Relaxed structures from a DFT study of these cases:
- bis(ethylcyclopentadienyl)ruthenium adsorbed on a full inhibitor layer of acetic acid (bound by AcOH → C2H3O* + O* + ½ H2; 3.9 per nm²) on bare Mo(110)
- the reaction Ru(EtCp)2 → C14H17Ru* + H* (by C-H scission; Ru(EtCp)2 = bis(ethylcyclopentadienyl)ruthenium) at a full inhibitor layer of acetic acid (bound by AcOH → C2H3O* + O* + ½ H2; 3.9 per nm²) on bare Mo(110)
- the reaction Ru(EtCp)2 → Ru(EtCp)* + EtCp* (Ru(EtCp)2 = bis(ethylcyclopentadienyl)ruthenium) at a full inhibitor layer of acetic acid (bound by AcOH → C2H3O* + O* + ½ H2; 3.9 per nm²) on bare Mo(110)
- the reaction [C2H3O]* + Ru(EtCp)2 → EtCp* + [C2H3O]Ru(EtCp)* (Ru(EtCp)2 = bis(ethylcyclopentadienyl)ruthenium) at a full inhibitor layer of acetic acid (bound by AcOH → C2H3O* + O* + ½ H2; 3.9 per nm²) on bare Mo(110)
- bis(ethylcyclopentadienyl)ruthenium adsorbed on a full inhibitor layer of acetic acid (bound by AcOH → C2H3O* + O* + ½ H2; 3.9 per nm²), less one molecule per cell, on bare Mo(110)
- the reaction Ru(EtCp)2 → C14H17Ru* + H* (by C-H scission; Ru(EtCp)2 = bis(ethylcyclopentadienyl)ruthenium) at a full inhibitor layer of acetic acid (bound by AcOH → C2H3O* + O* + ½ H2; 3.9 per nm²), less one molecule per cell, on bare Mo(110)

They can include metastable forms and reference structures, such as a clean host or a free molecule. Learned potentials proposed many of the starting structures, and made any amorphous part.

A slab (C12H18Mo88O12), relaxed in r2SCAN+rVV10 with the first 44 atoms held:
130
Lattice="12.9631 0 0 -6.1003 11.8623 0 0 0 25" pbc="T T F"
Mo 6.482 0 6
Mo 9.15 0.539 6
Mo 11.819 1.078 6
Mo 1.525 1.618 6
Mo 4.194 2.157 6
Mo 6.863 2.696 6
Mo 9.532 3.235 6
Mo -0.762 3.774 6
Mo 1.906 4.314 6
Mo 4.575 4.853 6
Mo 7.244 5.392 6
Mo -3.05 5.931 6
Mo -0.381 6.47 6
Mo 2.288 7.01 6
Mo 4.957 7.549 6
Mo 7.625 8.088 6
Mo -2.669 8.627 6
Mo 0 9.166 6
Mo 2.669 9.706 6
Mo 5.338 10.245 6
Mo -4.957 10.784 6
Mo -2.288 11.323 6
Mo 0 0 8.223
Mo 2.669 0.539 8.223
Mo 5.338 1.078 8.223
Mo 8.007 1.618 8.223
Mo 10.676 2.157 8.223
Mo 0.381 2.696 8.223
Mo 3.05 3.235 8.223
Mo 5.719 3.774 8.223
Mo 8.388 4.314 8.223
Mo -1.906 4.853 8.223
Mo 0.763 5.392 8.223
Mo 3.431 5.931 8.223
Mo 6.1 6.47 8.223
Mo 8.769 7.01 8.223
Mo -1.525 7.549 8.223
Mo 1.144 8.088 8.223
Mo 3.813 8.627 8.223
Mo 6.482 9.166 8.223
Mo -3.813 9.706 8.223
Mo -1.144 10.245 8.223
Mo 1.525 10.784 8.223
Mo 4.194 11.323 8.223
Mo 6.86 2.71 10.444
Mo 1.892 4.322 10.437
Mo 4.606 4.856 10.431
Mo 7.265 5.417 10.445
Mo 9.905 5.937 10.44
Mo 2.319 7.002 10.421
Mo 0.02 9.164 10.401
Mo 5.317 10.261 10.445
Mo 0.381 11.838 10.436
Mo 9.146 0.56 10.476
Mo 11.827 1.078 10.468
Mo 1.538 1.629 10.451
Mo 4.186 2.173 10.456
Mo 9.518 3.252 10.509
Mo -0.761 3.767 10.455
Mo -0.385 6.481 10.468
Mo 4.985 7.555 10.5
Mo 7.639 8.111 10.463
Mo -2.646 8.653 10.523
Mo 2.684 9.714 10.455
Mo -4.935 10.785 10.456
Mo -2.293 11.333 10.511
Mo 0.026 0.141 12.55
Mo 5.423 1.101 12.647
Mo 3.106 3.286 12.603
Mo 5.747 3.811 12.588
Mo 0.789 5.429 12.555
Mo -1.537 7.591 12.65
Mo 1.195 8.09 12.613
Mo 3.874 8.643 12.629
Mo 1.476 10.732 12.636
Mo 2.679 0.613 12.676
Mo 7.967 1.561 12.696
Mo 10.678 2.194 12.679
Mo 0.256 2.807 12.718
Mo 8.418 4.249 12.67
Mo -1.814 4.931 12.676
Mo 3.395 5.914 12.654
Mo 6.063 6.443 12.684
Mo 8.805 7.039 12.681
Mo 6.535 9.27 12.667
Mo 4.217 11.311 12.742
Mo -3.888 9.794 12.818
Mo -1.162 10.31 12.783
O 1.85 6.559 13.841
O 4.515 7.097 13.821
O 8.71 0.019 13.852
O 9.115 2.743 13.877
O -0.265 4.376 13.915
O 4.949 9.78 13.873
C 4.653 2.432 14.143
O 9.455 5.506 14.114
O 7.303 7.592 14.075
O -0.296 8.622 14.15
O 11.551 0.546 14.191
C -0.5 1.563 14.249
O 3.319 2.005 14.239
C -2.467 6.443 14.225
C 7.882 8.867 14.335
C 0.691 9.598 14.253
O -3.588 11.267 14.377
C -2.374 10.699 14.476
H 6.033 3.67 15.265
C 5.136 3.057 15.425
C -0.024 1.827 15.645
C 1.264 9.692 15.638
H 2.196 10.256 15.617
H 0.79 2.551 15.654
C -2.063 6.576 15.662
H -1.174 7.194 15.765
C 7.618 9.237 15.761
H 4.356 3.686 15.865
H -5.11 10.285 15.935
C -2.037 10.401 15.91
H 1.461 8.683 16.015
H 6.563 9.061 15.991
H -1.411 9.52 16.01
H 0.323 0.894 16.1
H 5.415 2.277 16.144
H -1.853 5.582 16.067
H -0.853 2.22 16.243
H -2.881 7.015 16.243
H 0.585 10.192 16.331
H -1.5 11.258 16.332
H 8.217 8.62 16.442
H -2.952 10.27 16.487

A slab (C26H36Mo88O12Ru), relaxed in r2SCAN+rVV10 with the first 44 atoms held:
163
Lattice="12.9631 0 0 -6.1003 11.8623 0 0 0 27.5" pbc="T T F"
Mo 6.482 0 6
Mo 9.15 0.539 6
Mo 11.819 1.078 6
Mo 1.525 1.618 6
Mo 4.194 2.157 6
Mo 6.863 2.696 6
Mo 9.532 3.235 6
Mo -0.762 3.774 6
Mo 1.906 4.314 6
Mo 4.575 4.853 6
Mo 7.244 5.392 6
Mo -3.05 5.931 6
Mo -0.381 6.47 6
Mo 2.288 7.01 6
Mo 4.957 7.549 6
Mo 7.625 8.088 6
Mo -2.669 8.627 6
Mo 0 9.166 6
Mo 2.669 9.706 6
Mo 5.338 10.245 6
Mo -4.957 10.784 6
Mo -2.288 11.323 6
Mo 0 0 8.223
Mo 2.669 0.539 8.223
Mo 5.338 1.078 8.223
Mo 8.007 1.618 8.223
Mo 10.676 2.157 8.223
Mo 0.381 2.696 8.223
Mo 3.05 3.235 8.223
Mo 5.719 3.774 8.223
Mo 8.388 4.314 8.223
Mo -1.906 4.853 8.223
Mo 0.763 5.392 8.223
Mo 3.431 5.931 8.223
Mo 6.1 6.47 8.223
Mo 8.769 7.01 8.223
Mo -1.525 7.549 8.223
Mo 1.144 8.088 8.223
Mo 3.813 8.627 8.223
Mo 6.482 9.166 8.223
Mo -3.813 9.706 8.223
Mo -1.144 10.245 8.223
Mo 1.525 10.784 8.223
Mo 4.194 11.323 8.223
Mo 1.543 1.621 10.446
Mo 6.875 2.704 10.426
Mo 1.912 4.327 10.448
Mo 9.909 5.932 10.436
Mo 2.316 7.022 10.403
Mo 0.005 9.171 10.387
Mo 2.673 9.731 10.431
Mo 5.323 10.267 10.442
Mo 0.372 11.849 10.446
Mo 9.156 0.57 10.472
Mo 11.834 1.081 10.467
Mo 4.21 2.178 10.475
Mo 9.526 3.262 10.497
Mo -0.745 3.761 10.457
Mo 4.591 4.852 10.477
Mo 7.248 5.414 10.468
Mo -0.38 6.479 10.455
Mo 4.967 7.556 10.502
Mo 7.632 8.105 10.472
Mo -2.654 8.647 10.523
Mo -4.947 10.77 10.453
Mo -2.301 11.33 10.503
Mo 0.801 5.448 12.527
Mo 0.022 0.154 12.557
Mo 2.697 0.535 12.617
Mo 5.412 1.127 12.642
Mo 8.033 1.585 12.645
Mo -1.544 7.589 12.644
Mo 1.202 8.109 12.582
Mo 3.86 8.687 12.594
Mo 1.476 10.766 12.609
Mo 10.742 2.198 12.69
Mo 0.352 2.807 12.731
Mo 3.034 3.271 12.674
Mo 5.807 3.816 12.687
Mo 8.458 4.248 12.683
Mo -1.786 4.922 12.666
Mo 3.426 5.904 12.718
Mo 8.807 7.016 12.693
Mo 6.54 9.251 12.672
Mo 4.204 11.322 12.734
Mo 6.054 6.437 12.763
Mo -3.881 9.778 12.826
Mo -1.151 10.26 12.775
O 8.7 0.046 13.841
O 1.822 6.603 13.819
O 4.478 7.246 13.812
O 9.152 2.738 13.873
O -0.225 4.377 13.902
O 4.952 9.814 13.854
O 3.783 1.785 13.989
O 9.517 5.504 14.116
O 7.329 7.607 14.098
O -0.27 8.635 14.12
O 11.498 0.61 14.159
C -2.398 6.427 14.23
C 0.702 9.627 14.232
C -0.501 1.584 14.254
C 5.052 2.496 14.354
C 7.878 8.893 14.356
O -3.536 11.256 14.383
C -2.386 10.569 14.476
Ru 4.547 4.456 14.729
H 6.016 0.64 14.985
C 5.752 1.641 15.383
H 1.682 4.702 15.594
C -1.916 6.52 15.641
C 1.23 9.759 15.632
H 2.196 10.263 15.62
C -0.098 1.847 15.672
H 6.673 2.121 15.714
H 0.773 2.501 15.714
H 3.163 6.927 15.721
H -0.969 7.054 15.691
C 7.562 9.277 15.767
H 7.618 5.895 15.95
C -2.106 10.161 15.893
C 2.678 4.775 16.007
H -1.79 5.51 16.045
H 6.492 9.129 15.951
H -1.437 9.311 15.96
H -5.149 10.32 15.95
H 8.995 3.59 16.065
C 3.456 5.961 16.088
H 1.337 8.767 16.081
H 0.133 0.904 16.178
H 5.096 1.452 16.238
H -0.923 2.337 16.203
H -2.663 7.014 16.272
H 0.556 10.345 16.264
H -3.037 9.933 16.411
H -1.646 11.009 16.415
H 8.113 8.637 16.466
C 3.45 3.728 16.578
H 3.144 2.695 16.666
C 4.697 5.644 16.7
C 8.16 5.541 16.815
C 8.896 4.297 16.878
H 5.502 6.335 16.902
C 4.694 4.264 17.049
H 6.689 3.674 17.566
H 5.436 2.519 18.012
C 5.671 3.583 17.952
C 8.282 6.168 18.038
C 9.456 4.189 18.147
H 7.845 7.113 18.336
H 10.064 3.372 18.507
C 9.09 5.339 18.887
H 5.906 5.241 19.329
C 5.624 4.188 19.358
H 4.625 4.108 19.791
H 6.329 3.671 20.011
H -1.539 4.8 20.345
C 9.433 5.652 20.3
H -3.218 6.702 20.366
H 10.169 3.712 20.934
C 10.496 4.753 20.917
H 8.516 5.601 20.907
H -2.25 5.052 21.943

A slab (C26H36Mo88O12Ru, net moment 0.9 μB), relaxed in r2SCAN+rVV10 with the first 44 atoms held:
163
Lattice="12.9631 0 0 -6.1003 11.8623 0 0 0 27.5" pbc="T T F"
Mo 6.482 0 6
Mo 9.15 0.539 6
Mo 11.819 1.078 6
Mo 1.525 1.618 6
Mo 4.194 2.157 6
Mo 6.863 2.696 6
Mo 9.532 3.235 6
Mo -0.762 3.774 6
Mo 1.906 4.314 6
Mo 4.575 4.853 6
Mo 7.244 5.392 6
Mo -3.05 5.931 6
Mo -0.381 6.47 6
Mo 2.288 7.01 6
Mo 4.957 7.549 6
Mo 7.625 8.088 6
Mo -2.669 8.627 6
Mo 0 9.166 6
Mo 2.669 9.706 6
Mo 5.338 10.245 6
Mo -4.957 10.784 6
Mo -2.288 11.323 6
Mo 0 0 8.223
Mo 2.669 0.539 8.223
Mo 5.338 1.078 8.223
Mo 8.007 1.618 8.223
Mo 10.676 2.157 8.223
Mo 0.381 2.696 8.223
Mo 3.05 3.235 8.223
Mo 5.719 3.774 8.223
Mo 8.388 4.314 8.223
Mo -1.906 4.853 8.223
Mo 0.763 5.392 8.223
Mo 3.431 5.931 8.223
Mo 6.1 6.47 8.223
Mo 8.769 7.01 8.223
Mo -1.525 7.549 8.223
Mo 1.144 8.088 8.223
Mo 3.813 8.627 8.223
Mo 6.482 9.166 8.223
Mo -3.813 9.706 8.223
Mo -1.144 10.245 8.223
Mo 1.525 10.784 8.223
Mo 4.194 11.323 8.223
Mo 1.543 1.62 10.447
Mo 6.876 2.706 10.427
Mo 1.912 4.326 10.449
Mo 9.909 5.931 10.436
Mo 2.315 7.022 10.403
Mo 0.005 9.172 10.387
Mo 2.672 9.732 10.43
Mo 5.323 10.265 10.442
Mo 0.373 11.85 10.444
Mo 9.156 0.57 10.472
Mo 11.834 1.081 10.468
Mo 4.211 2.178 10.475
Mo 9.526 3.261 10.498
Mo -0.745 3.759 10.458
Mo 4.592 4.853 10.478
Mo 7.248 5.415 10.469
Mo -0.381 6.479 10.455
Mo 4.966 7.556 10.502
Mo 7.632 8.104 10.473
Mo -2.655 8.646 10.522
Mo -4.949 10.769 10.453
Mo -2.302 11.329 10.501
Mo 0.802 5.448 12.528
Mo 0.019 0.153 12.557
Mo 2.696 0.534 12.614
Mo 5.409 1.132 12.637
Mo 8.033 1.585 12.647
Mo -1.546 7.593 12.639
Mo 1.201 8.111 12.581
Mo 3.859 8.687 12.594
Mo 1.475 10.768 12.608
Mo 10.741 2.198 12.693
Mo 0.351 2.809 12.731
Mo 3.034 3.272 12.673
Mo 5.808 3.817 12.69
Mo 8.462 4.247 12.683
Mo -1.785 4.921 12.668
Mo 3.428 5.906 12.719
Mo 8.808 7.014 12.697
Mo 6.536 9.249 12.676
Mo 4.202 11.322 12.734
Mo 6.058 6.436 12.766
Mo -3.883 9.776 12.826
Mo -1.154 10.263 12.772
O 8.699 0.046 13.844
O 1.822 6.604 13.82
O 4.479 7.248 13.813
O 9.149 2.739 13.881
O -0.223 4.379 13.906
O 4.949 9.815 13.856
O 3.783 1.783 13.987
O 9.517 5.501 14.127
O 7.338 7.597 14.112
O -0.272 8.635 14.119
O 11.495 0.611 14.161
C -2.392 6.422 14.224
C 0.699 9.628 14.23
C -0.5 1.584 14.252
C 5.051 2.492 14.355
C 7.867 8.898 14.355
O -3.543 11.256 14.38
C -2.391 10.57 14.471
Ru 4.545 4.453 14.729
H 5.997 0.632 15
C 5.743 1.637 15.392
H 1.679 4.713 15.593
C -1.893 6.515 15.632
C 1.228 9.758 15.63
H 2.19 10.269 15.619
C -0.09 1.837 15.67
H 6.67 2.11 15.716
H 0.763 2.513 15.714
H 3.169 6.932 15.718
H -0.939 7.037 15.667
C 7.542 9.292 15.763
H 6.473 9.139 15.944
C -2.114 10.159 15.888
H -5.177 10.338 15.936
C 2.674 4.783 16.009
H -1.766 5.506 16.036
H 7.67 5.875 15.984
H -1.434 9.317 15.954
H 9.053 3.569 16.083
C 3.457 5.966 16.088
H 1.345 8.764 16.073
H 0.176 0.892 16.157
H 5.087 1.462 16.249
H -0.922 2.292 16.219
H -2.621 7.03 16.267
H 0.55 10.334 16.266
H -3.046 9.915 16.398
H -1.669 11.009 16.418
H 8.097 8.667 16.473
C 3.441 3.734 16.582
H 3.131 2.701 16.67
C 4.697 5.644 16.699
C 8.937 4.255 16.912
C 8.191 5.51 16.857
H 5.501 6.336 16.9
C 4.688 4.264 17.048
H 6.678 3.654 17.57
H 5.416 2.514 18.015
C 5.659 3.577 17.955
C 8.28 6.104 18.084
C 9.464 4.12 18.186
H 7.839 7.045 18.389
H 10.069 3.299 18.543
C 9.078 5.254 18.941
H 5.896 5.233 19.335
C 5.616 4.179 19.361
H 4.616 4.101 19.794
H 6.319 3.66 20.016
C 9.392 5.55 20.364
H -3.214 6.585 20.437
H -1.621 4.612 20.468
H 8.453 5.542 20.936
H 10.022 3.579 21.015
C 10.395 4.605 21.01
H -2.37 4.894 22.042

A slab (C12H18Mo88O12), relaxed in r2SCAN+rVV10 with the first 44 atoms held:
130
Lattice="12.9631 0 0 -6.1003 11.8623 0 0 0 25" pbc="T T F"
Mo 6.482 0 6
Mo 9.15 0.539 6
Mo 11.819 1.078 6
Mo 1.525 1.618 6
Mo 4.194 2.157 6
Mo 6.863 2.696 6
Mo 9.532 3.235 6
Mo -0.762 3.774 6
Mo 1.906 4.314 6
Mo 4.575 4.853 6
Mo 7.244 5.392 6
Mo -3.05 5.931 6
Mo -0.381 6.47 6
Mo 2.288 7.01 6
Mo 4.957 7.549 6
Mo 7.625 8.088 6
Mo -2.669 8.627 6
Mo 0 9.166 6
Mo 2.669 9.706 6
Mo 5.338 10.245 6
Mo -4.957 10.784 6
Mo -2.288 11.323 6
Mo 0 0 8.223
Mo 2.669 0.539 8.223
Mo 5.338 1.078 8.223
Mo 8.007 1.618 8.223
Mo 10.676 2.157 8.223
Mo 0.381 2.696 8.223
Mo 3.05 3.235 8.223
Mo 5.719 3.774 8.223
Mo 8.388 4.314 8.223
Mo -1.906 4.853 8.223
Mo 0.763 5.392 8.223
Mo 3.431 5.931 8.223
Mo 6.1 6.47 8.223
Mo 8.769 7.01 8.223
Mo -1.525 7.549 8.223
Mo 1.144 8.088 8.223
Mo 3.813 8.627 8.223
Mo 6.482 9.166 8.223
Mo -3.813 9.706 8.223
Mo -1.144 10.245 8.223
Mo 1.525 10.784 8.223
Mo 4.194 11.323 8.223
Mo 1.532 1.617 10.416
Mo 6.871 2.712 10.444
Mo 1.902 4.291 10.448
Mo 7.259 5.428 10.45
Mo -3.053 5.935 10.44
Mo 2.323 6.998 10.424
Mo 0.02 9.156 10.399
Mo 5.312 10.271 10.443
Mo -4.928 10.783 10.436
Mo 0.374 11.846 10.449
Mo 9.14 0.566 10.477
Mo 11.822 1.102 10.463
Mo 4.202 2.166 10.465
Mo 9.509 3.265 10.5
Mo -0.764 3.75 10.476
Mo 4.61 4.852 10.453
Mo -0.372 6.47 10.461
Mo 4.986 7.571 10.492
Mo 7.639 8.121 10.477
Mo -2.642 8.649 10.532
Mo 2.674 9.721 10.457
Mo -2.293 11.312 10.487
Mo 0.017 0.1 12.552
Mo 2.646 0.618 12.637
Mo 5.364 1.115 12.61
Mo 3.011 3.177 12.609
Mo 5.809 3.873 12.637
Mo 0.806 5.407 12.553
Mo 3.419 5.953 12.619
Mo 1.18 8.1 12.606
Mo 3.856 8.643 12.624
Mo 1.469 10.746 12.64
Mo 8.005 1.588 12.679
Mo 10.704 2.159 12.721
Mo 8.419 4.238 12.692
Mo -1.809 4.953 12.667
Mo 6.103 6.502 12.675
Mo 8.825 7.026 12.685
Mo -1.524 7.577 12.652
Mo 6.466 9.356 12.671
Mo 4.224 11.398 12.743
Mo 0.397 2.793 12.787
Mo -3.9 9.798 12.814
Mo -1.172 10.291 12.775
O 1.845 6.556 13.813
O 4.531 7.104 13.81
O 8.68 0.043 13.861
O 9.113 2.74 13.896
O -0.279 4.375 13.886
O 4.863 9.799 13.878
C 4.661 2.437 14.106
O 9.466 5.503 14.129
O 7.335 7.56 14.083
O -0.284 8.622 14.143
O 4.331 3.76 14.204
C -2.454 6.433 14.239
C 11.806 0.725 14.251
O -0.909 2.092 14.311
C 7.842 8.869 14.31
C 0.672 9.629 14.258
O -3.563 11.314 14.38
C -2.417 10.614 14.466
H 5.34 0.78 15.321
C 4.896 1.773 15.439
C 11.387 0.264 15.626
C -2.016 6.529 15.669
C 7.557 9.241 15.733
C 1.203 9.756 15.656
H 2.102 10.371 15.657
H 5.067 11.065 15.666
H -1.101 7.11 15.763
H 6.5 9.048 15.947
H -1.494 9.32 15.932
C -2.156 10.176 15.88
H -5.19 10.291 15.912
H 10.509 0.83 15.952
H 3.954 1.672 15.987
H 5.59 2.39 16.017
H 1.442 8.762 16.045
H -1.835 5.521 16.051
H 12.207 0.491 16.317
H -2.803 6.989 16.275
H 0.473 10.217 16.326
H 8.145 8.622 16.421
H -3.096 9.941 16.376
H -1.703 11.003 16.439

A slab (C26H36Mo88O12Ru), relaxed in r2SCAN+rVV10 with the first 44 atoms held:
163
Lattice="12.9631 0 0 -6.1003 11.8623 0 0 0 27.5" pbc="T T F"
Mo 6.482 0 6
Mo 9.15 0.539 6
Mo 11.819 1.078 6
Mo 1.525 1.618 6
Mo 4.194 2.157 6
Mo 6.863 2.696 6
Mo 9.532 3.235 6
Mo -0.762 3.774 6
Mo 1.906 4.314 6
Mo 4.575 4.853 6
Mo 7.244 5.392 6
Mo -3.05 5.931 6
Mo -0.381 6.47 6
Mo 2.288 7.01 6
Mo 4.957 7.549 6
Mo 7.625 8.088 6
Mo -2.669 8.627 6
Mo 0 9.166 6
Mo 2.669 9.706 6
Mo 5.338 10.245 6
Mo -4.957 10.784 6
Mo -2.288 11.323 6
Mo 0 0 8.223
Mo 2.669 0.539 8.223
Mo 5.338 1.078 8.223
Mo 8.007 1.618 8.223
Mo 10.676 2.157 8.223
Mo 0.381 2.696 8.223
Mo 3.05 3.235 8.223
Mo 5.719 3.774 8.223
Mo 8.388 4.314 8.223
Mo -1.906 4.853 8.223
Mo 0.763 5.392 8.223
Mo 3.431 5.931 8.223
Mo 6.1 6.47 8.223
Mo 8.769 7.01 8.223
Mo -1.525 7.549 8.223
Mo 1.144 8.088 8.223
Mo 3.813 8.627 8.223
Mo 6.482 9.166 8.223
Mo -3.813 9.706 8.223
Mo -1.144 10.245 8.223
Mo 1.525 10.784 8.223
Mo 4.194 11.323 8.223
Mo 1.55 1.634 10.437
Mo 4.212 2.143 10.429
Mo 6.854 2.695 10.448
Mo 9.483 3.287 10.434
Mo 4.599 4.851 10.428
Mo 7.236 5.428 10.444
Mo 9.896 5.944 10.433
Mo 2.32 6.993 10.428
Mo 0.026 9.151 10.397
Mo 0.385 11.828 10.438
Mo 9.155 0.581 10.511
Mo 11.829 1.094 10.486
Mo -0.776 3.76 10.459
Mo 1.885 4.299 10.451
Mo -0.384 6.467 10.463
Mo 4.978 7.567 10.496
Mo 7.63 8.116 10.463
Mo -2.645 8.642 10.521
Mo 2.691 9.734 10.463
Mo 5.325 10.285 10.479
Mo -4.932 10.801 10.481
Mo -2.295 11.295 10.473
Mo 0.032 0.145 12.543
Mo 5.31 1.066 12.599
Mo 3.088 3.212 12.583
Mo 5.734 3.851 12.63
Mo 8.406 4.264 12.639
Mo 0.787 5.401 12.574
Mo 3.401 5.942 12.611
Mo -1.532 7.559 12.645
Mo 1.182 8.095 12.593
Mo 3.867 8.633 12.619
Mo 1.505 10.727 12.638
Mo 2.681 0.626 12.731
Mo 7.997 1.557 12.665
Mo 10.699 2.204 12.658
Mo -1.81 4.913 12.666
Mo 6.064 6.446 12.688
Mo 8.806 7.037 12.677
Mo 6.546 9.248 12.662
Mo 0.428 2.811 12.82
Mo -3.88 9.784 12.806
Mo -1.145 10.275 12.76
Mo 4.294 11.312 12.893
O 9.047 2.786 13.837
O 1.846 6.551 13.814
O 4.497 7.096 13.809
O 8.684 0.01 13.896
O -0.337 4.361 13.931
O 4.947 9.7 13.897
O 7.287 7.602 14.046
O 9.449 5.489 14.1
O -0.289 8.604 14.14
C -2.489 6.436 14.224
C 5.408 2.263 14.309
C 7.943 8.823 14.335
C 0.706 9.574 14.252
O 11.94 0.129 14.408
C 11.254 1.263 14.432
O 4.5 3.312 14.358
O -3.571 11.233 14.389
C -2.35 10.674 14.452
Ru 2.41 2.639 14.829
H 6.965 1.391 15.507
C 6.138 2.097 15.605
C 1.295 9.622 15.632
H 2.231 10.176 15.616
H 5.419 5.507 15.657
C -2.1 6.553 15.667
H 9.702 1.032 15.833
C 10.662 1.558 15.781
H -0.281 3.025 15.826
H -1.264 7.236 15.802
C 7.778 9.118 15.782
H 10.45 2.618 15.912
H 0.795 5.513 15.912
C -1.966 10.366 15.873
H 0.79 0.531 15.996
H 6.519 3.056 15.974
H -1.803 5.563 16.033
H 1.494 8.598 15.97
H -1.447 9.415 15.955
H -4.934 10.151 16.006
H 6.743 8.912 16.073
C 0.708 2.769 16.16
H -1.29 11.146 16.238
C 1.276 1.456 16.262
H 7.917 4.789 16.338
H -2.959 6.88 16.263
H 5.444 1.717 16.364
H 3.792 7.431 16.364
H 8.388 8.444 16.395
H 0.63 10.096 16.358
H 2.423 5.702 16.527
C 6.008 5.896 16.477
H -2.852 10.352 16.509
H 11.309 1.181 16.576
C 1.669 3.726 16.624
C 1.471 5.2 16.71
H 4.79 9.648 16.736
C 2.598 1.601 16.782
C 7.291 5.515 16.84
H 3.289 0.799 16.982
C 2.831 2.994 16.994
H 3.766 3.444 17.303
C 4.268 7.622 17.332
C 5.584 6.925 17.368
C 4.334 9.131 17.585
H 3.333 9.543 17.729
C 7.678 6.291 17.997
C 0.912 5.621 18.072
H 0.77 6.703 18.108
H 3.609 7.177 18.094
H -0.053 5.146 18.265
C 6.634 7.141 18.314
H 8.615 6.199 18.529
H 4.918 9.361 18.477
H 1.59 5.342 18.881
H 6.611 7.843 19.135

A slab (C26H36Mo88O12Ru), relaxed in r2SCAN+rVV10 with the first 44 atoms held:
163
Lattice="12.9631 0 0 -6.1003 11.8623 0 0 0 27.5" pbc="T T F"
Mo 6.482 0 6
Mo 9.15 0.539 6
Mo 11.819 1.078 6
Mo 1.525 1.618 6
Mo 4.194 2.157 6
Mo 6.863 2.696 6
Mo 9.532 3.235 6
Mo -0.762 3.774 6
Mo 1.906 4.314 6
Mo 4.575 4.853 6
Mo 7.244 5.392 6
Mo -3.05 5.931 6
Mo -0.381 6.47 6
Mo 2.288 7.01 6
Mo 4.957 7.549 6
Mo 7.625 8.088 6
Mo -2.669 8.627 6
Mo 0 9.166 6
Mo 2.669 9.706 6
Mo 5.338 10.245 6
Mo -4.957 10.784 6
Mo -2.288 11.323 6
Mo 0 0 8.223
Mo 2.669 0.539 8.223
Mo 5.338 1.078 8.223
Mo 8.007 1.618 8.223
Mo 10.676 2.157 8.223
Mo 0.381 2.696 8.223
Mo 3.05 3.235 8.223
Mo 5.719 3.774 8.223
Mo 8.388 4.314 8.223
Mo -1.906 4.853 8.223
Mo 0.763 5.392 8.223
Mo 3.431 5.931 8.223
Mo 6.1 6.47 8.223
Mo 8.769 7.01 8.223
Mo -1.525 7.549 8.223
Mo 1.144 8.088 8.223
Mo 3.813 8.627 8.223
Mo 6.482 9.166 8.223
Mo -3.813 9.706 8.223
Mo -1.144 10.245 8.223
Mo 1.525 10.784 8.223
Mo 4.194 11.323 8.223
Mo 1.542 1.64 10.443
Mo 9.479 3.286 10.431
Mo 4.591 4.848 10.425
Mo 7.238 5.433 10.448
Mo 9.889 5.94 10.433
Mo 2.323 6.988 10.429
Mo 0.03 9.138 10.377
Mo 9.15 0.581 10.514
Mo 11.825 1.096 10.486
Mo 4.213 2.141 10.45
Mo 6.847 2.69 10.454
Mo -0.779 3.758 10.454
Mo 1.886 4.293 10.454
Mo -0.381 6.463 10.457
Mo 4.979 7.572 10.496
Mo 7.621 8.111 10.463
Mo -2.648 8.639 10.498
Mo 2.696 9.733 10.459
Mo 5.335 10.289 10.492
Mo -4.92 10.812 10.484
Mo -2.291 11.309 10.463
Mo 0.373 11.831 10.458
Mo 0.018 0.146 12.561
Mo 3.083 3.204 12.621
Mo 5.73 3.864 12.623
Mo 8.413 4.27 12.637
Mo 0.788 5.4 12.568
Mo 3.399 5.939 12.604
Mo -1.53 7.555 12.633
Mo 1.194 8.076 12.584
Mo 3.877 8.631 12.621
Mo 1.523 10.704 12.636
Mo 5.262 1.058 12.669
Mo 7.978 1.554 12.663
Mo 10.694 2.205 12.657
Mo -1.82 4.911 12.656
Mo 6.066 6.449 12.683
Mo 8.825 7.082 12.716
Mo 6.586 9.272 12.674
Mo -3.88 9.784 12.73
Mo -1.041 10.211 12.679
Mo 2.67 0.636 12.774
Mo 0.444 2.798 12.833
Mo 4.296 11.297 12.907
O 9.04 2.784 13.826
O 1.849 6.553 13.812
O 4.505 7.086 13.804
O 8.673 0.003 13.896
O -0.344 4.37 13.91
O 4.969 9.693 13.898
O 9.449 5.468 14.119
O 7.19 7.654 14.074
O -0.368 8.62 14.144
C -2.493 6.421 14.226
C 0.691 9.515 14.245
C -1.925 11.344 14.212
C 5.53 2.389 14.303
C 8.121 8.678 14.303
O -3.313 11.118 14.301
O 11.913 0.131 14.418
C 11.245 1.277 14.436
O 4.509 3.344 14.359
Ru 2.394 2.705 14.902
H 7.193 1.748 15.517
H -0.266 11.64 15.546
C 6.353 2.444 15.555
C 1.242 9.55 15.64
C -1.344 11.517 15.581
H 6.741 3.452 15.722
C -2.088 6.557 15.661
H 1.95 10.372 15.749
C 10.658 1.585 15.783
H -0.329 3.187 15.757
H 5.625 5.649 15.829
H 0.809 5.689 15.826
H -1.413 7.397 15.814
H 1.773 8.608 15.826
C 8.279 8.901 15.766
H 9.718 1.026 15.856
H 10.413 2.64 15.894
H -1.573 5.637 15.962
H -3.849 9.562 15.983
H 4.325 0.529 16.059
H 0.68 0.677 16.102
C 0.64 2.929 16.145
H 4.043 7.683 16.245
H 7.357 9.35 16.157
H -1.584 10.635 16.189
C 1.168 1.611 16.341
H -2.973 6.662 16.296
H 8.384 7.949 16.293
H 5.729 2.197 16.422
H 0.452 9.641 16.388
H 2.414 5.842 16.506
H 5.163 9.868 16.513
H 11.322 1.246 16.581
C 1.601 3.888 16.609
C 1.44 5.368 16.656
C 6.162 6.07 16.67
H 7.993 4.839 16.826
C 2.451 1.753 16.944
C 2.721 3.145 17.077
C 7.376 5.652 17.187
C 4.453 7.943 17.226
H 3.07 0.944 17.289
H 3.61 9.943 17.344
H 3.645 3.586 17.429
C 5.721 7.192 17.434
C 4.591 9.463 17.35
C 0.836 5.825 17.987
H 0.714 6.911 17.995
H 3.715 7.602 17.971
H -0.145 5.373 18.15
C 7.705 6.508 18.308
H 5.089 9.742 18.28
C 6.694 7.438 18.452
H 1.476 5.55 18.827
H 8.585 6.412 18.93
H 6.638 8.211 19.205
